Relaxed structures: Pd(001) on TiO2-ended SrTiO3(001) (cubic perovskite structure)

The metal film is strained to fit the substrate, and the learned potential PET-MAD placed it. DFT then relaxed the substrate's upper half and the film's two nearest planes, with the rest of the film rigid.

The substrate's slab alone (45 O, 15 Sr and 15 Ti atoms), relaxed in r2SCAN+rVV10:
75
Lattice="3.8971 7.7941 0 -7.7941 3.8971 0 0 0 28.9057" pbc="T T F"
O -1.949 1.949 5.5
O -5.846 5.846 5.5
O -1.949 5.846 5.5
O 1.948 5.846 5.5
O -1.949 9.743 5.5
Sr -7.793 3.898 5.688
Sr -3.896 3.898 5.688
Sr 0.001 3.898 5.688
Sr -3.896 7.795 5.688
Sr 0.001 7.795 5.688
O -3.897 1.949 7.446
Ti -1.947 1.949 7.401
O 0 1.949 7.446
O -5.844 3.897 7.447
O -1.947 3.897 7.447
Ti -5.844 5.846 7.401
O -3.897 5.846 7.446
Ti -1.947 5.846 7.401
O 0 5.846 7.446
Ti 1.95 5.846 7.401
O -5.844 7.794 7.447
O -1.947 7.794 7.447
O 1.95 7.794 7.447
O -3.897 9.743 7.446
Ti -1.947 9.743 7.401
Sr 0 0 9.417
O -1.949 1.948 9.417
Sr -3.897 3.897 9.417
Sr 0 3.897 9.417
O -5.846 5.846 9.417
O -1.949 5.846 9.417
O 1.949 5.846 9.417
Sr -3.897 7.794 9.417
Sr 0 7.794 9.417
O -1.949 9.743 9.417
Ti -1.926 1.968 11.331
O -5.86 3.888 11.349
O -0.011 5.834 11.35
Ti -5.823 5.865 11.331
Ti -1.926 5.865 11.331
Ti 1.97 5.866 11.331
Ti -1.925 9.763 11.332
O -0.011 1.936 11.351
O -1.962 3.887 11.35
O 1.934 3.888 11.352
O -3.908 5.834 11.353
O -1.963 7.785 11.353
O 1.934 7.785 11.35
O -3.909 9.731 11.354
O -0.01 9.731 11.351
O -1.961 1.936 13.315
O -5.862 5.832 13.315
O -1.96 5.831 13.314
O 1.93 5.836 13.315
O -1.96 9.737 13.313
Sr -7.774 3.913 13.421
Sr -3.879 3.912 13.426
Sr 0.019 3.914 13.421
Sr -3.877 7.812 13.418
Sr 0.02 7.811 13.426
O -0.043 1.915 15.248
Ti -1.898 1.992 15.154
O -5.881 3.864 15.238
O -1.985 3.861 15.244
O 1.908 3.86 15.242
O -3.937 5.814 15.243
O -0.042 5.817 15.24
Ti -5.799 5.889 15.152
Ti -1.902 5.888 15.152
Ti 1.993 5.889 15.152
O -1.987 7.76 15.237
O 1.908 7.756 15.247
O -3.936 9.713 15.24
O -0.041 9.713 15.246
Ti -1.901 9.788 15.152

The substrate's slab alone (45 O, 15 Sr and 15 Ti atoms), relaxed in r2SCAN+rVV10:
75
Lattice="3.8971 7.7941 0 -7.7941 3.8971 0 0 0 28.9057" pbc="T T F"
O -1.949 1.949 5.5
O -5.846 5.846 5.5
O -1.949 5.846 5.5
O 1.948 5.846 5.5
O -1.949 9.743 5.5
Sr -7.793 3.898 5.688
Sr -3.896 3.898 5.688
Sr 0.001 3.898 5.688
Sr -3.896 7.795 5.688
Sr 0.001 7.795 5.688
O -3.897 1.949 7.446
Ti -1.947 1.949 7.401
O 0 1.949 7.446
O -5.844 3.897 7.447
O -1.947 3.897 7.447
Ti -5.844 5.846 7.401
O -3.897 5.846 7.446
Ti -1.947 5.846 7.401
O 0 5.846 7.446
Ti 1.95 5.846 7.401
O -5.844 7.794 7.447
O -1.947 7.794 7.447
O 1.95 7.794 7.447
O -3.897 9.743 7.446
Ti -1.947 9.743 7.401
Sr 0 0 9.417
O -1.949 1.948 9.417
Sr -3.897 3.897 9.417
Sr 0 3.897 9.417
O -5.846 5.846 9.417
O -1.949 5.846 9.417
O 1.949 5.846 9.417
Sr -3.897 7.794 9.417
Sr 0 7.794 9.417
O -1.949 9.743 9.417
Ti -1.934 1.936 11.333
Ti -5.831 5.833 11.333
Ti -1.934 5.833 11.333
Ti 1.963 5.833 11.333
Ti -1.934 9.73 11.333
O -3.904 1.956 11.353
O -0.007 1.956 11.353
O -5.855 3.903 11.353
O -1.958 3.903 11.353
O 1.94 3.903 11.353
O -3.904 5.854 11.353
O -0.007 5.853 11.353
O -1.958 7.8 11.353
O 1.94 7.8 11.353
O -3.904 9.751 11.353
O -1.961 1.96 13.315
O -5.858 5.858 13.315
O -1.961 5.858 13.315
O 1.936 5.858 13.315
O -1.961 9.755 13.315
Sr -3.88 3.88 13.422
Sr 0.018 3.88 13.422
Sr -3.88 7.777 13.422
Sr 0.018 7.777 13.422
Sr -3.88 11.674 13.422
Ti -1.9 1.9 15.153
O -3.938 1.986 15.244
O -0.041 1.986 15.244
O -5.883 3.938 15.244
O -1.986 3.938 15.244
O 1.911 3.938 15.244
Ti -5.797 5.797 15.153
Ti -1.9 5.797 15.153
Ti 1.997 5.797 15.153
O -3.938 5.883 15.244
O -0.041 5.883 15.244
O -1.986 7.835 15.244
O 1.911 7.835 15.244
Ti -1.9 9.694 15.153
O -3.938 9.78 15.244

The strained film alone (40 Pd atoms), relaxed in r2SCAN+rVV10:
40
Lattice="3.8971 7.7941 0 -7.7941 3.8971 0 0 0 28.9057" pbc="T T F"
Pd 0.185 2.003 17.606
Pd -2.543 2.393 17.606
Pd -5.271 2.783 17.606
Pd 0.575 4.731 17.606
Pd -2.153 5.121 17.606
Pd -4.881 5.511 17.606
Pd 0.965 7.459 17.606
Pd -1.764 7.849 17.606
Pd -4.491 8.239 17.606
Pd -4.102 10.967 17.606
Pd -1.373 0.835 19.526
Pd -0.983 3.563 19.526
Pd -3.711 3.952 19.526
Pd -6.439 4.342 19.526
Pd 2.134 5.901 19.526
Pd -0.593 6.291 19.526
Pd -3.321 6.68 19.526
Pd -6.049 7.07 19.526
Pd -0.204 9.018 19.526
Pd -2.932 9.408 19.526
Pd 0.187 2.005 21.451
Pd -2.541 2.395 21.451
Pd -5.269 2.784 21.451
Pd 0.577 4.733 21.451
Pd -2.151 5.122 21.451
Pd -4.879 5.512 21.451
Pd 0.967 7.461 21.451
Pd -1.761 7.85 21.451
Pd -4.489 8.24 21.451
Pd -4.1 10.968 21.451
Pd -1.372 0.836 23.397
Pd -0.982 3.564 23.397
Pd -3.71 3.953 23.397
Pd -6.438 4.343 23.397
Pd 2.136 5.902 23.397
Pd -0.592 6.292 23.397
Pd -3.32 6.681 23.397
Pd -6.048 7.071 23.397
Pd -0.203 9.02 23.397
Pd -2.931 9.409 23.397
